Relaxed crystal structures

Ba4Lu6O13 (Iba2), relaxed in r2SCAN:
{"group": "Iba2", "cell": {"a": 12.184, "b": 20.907, "c": 5.982}, "sites": [["Ba", "8c", 0.1202, 0.3337, 0], ["Ba", "8c", 0.1423, 0.1584, 0.0056], ["Lu", "8c", 0.1036, 0.4502, 0.5117], ["Lu", "8c", 0.1233, 0.2419, 0.5012], ["Lu", "8c", 0.129, 0.0351, 0.5758], ["O", "4a", 0, 0, 0.3146], ["O", "8c", 0.0037, 0.2351, 0.7591], ["O", "8c", 0.0671, 0.4507, 0.8644], ["O", "8c", 0.1162, 0.3512, 0.4814], ["O", "8c", 0.1442, 0.1307, 0.5038], ["O", "8c", 0.2267, 0.0315, 0.8869], ["O", "8c", 0.2495, 0.2534, 0.7513]]}

Ba2LaBiO6 (C2/m), relaxed in r2SCAN:
{"group": "C2/m", "cell": {"a": 10.715, "b": 6.205, "c": 6.27, "beta": 125.11}, "sites": [["Ba", "4i", 0.2475, 0, 0.739], ["La", "2a", 0, 0, 0], ["Bi", "2d", 0, 0.5, 0.5], ["O", "4i", 0.266, 0, 0.1887], ["O", "8j", 0.043, 0.2613, 0.3099]]}

Ba3ZnSb2O9 (P63/mmc), relaxed in r2SCAN:
{"group": "P6_3/mmc", "cell": {"a": 5.865, "c": 14.493}, "sites": [["Ba", "2b", 0, 0, 0.25], ["Ba", "4f", "1/3", "2/3", 0.088], ["Zn", "2a", 0, 0, 0], ["Sb", "4f", "1/3", "2/3", 0.6516], ["O", "6h", 0.5185, 0.037, 0.25], ["O", "12k", 0.1693, 0.3386, 0.5841]]}

BaCdO2 (Pnma), relaxed in r2SCAN:
{"group": "Pnma", "cell": {"a": 6.162, "b": 3.67, "c": 11.968}, "sites": [["Ba", "4c", 0.1024, 0.25, 0.1425], ["Cd", "4c", 0.4072, 0.25, 0.8931], ["O", "4c", 0.1451, 0.25, 0.749], ["O", "4c", 0.2192, 0.25, 0.4819]]}

Ba4Ta2O9 (P63/m), relaxed in r2SCAN:
{"group": "P6_3/m", "cell": {"a": 6.095, "c": 16.527}, "sites": [["Ba", "2a", 0, 0, 0.25], ["Ba", "2b", 0, 0, 0], ["Ba", "4f", "1/3", "2/3", 0.1336], ["Ta", "4f", "1/3", "2/3", 0.6596], ["O", "6h", 0.4739, 0.046, 0.25], ["O", "12i", 0.1089, 0.3562, 0.6084]]}

Ba2MgSi2O7 (P-421m), relaxed in r2SCAN:
{"group": "P-42_1m", "cell": {"a": 8.214, "c": 5.424}, "sites": [["Ba", "4e", 0.1648, 0.6648, 0.4899], ["Mg", "2a", 0, 0, 0], ["Si", "4e", 0.3629, 0.8629, 0.0448], ["O", "2c", 0, 0.5, 0.8616], ["O", "4e", 0.3593, 0.8593, 0.7487], ["O", "8f", 0.0778, 0.1944, 0.8226]]}
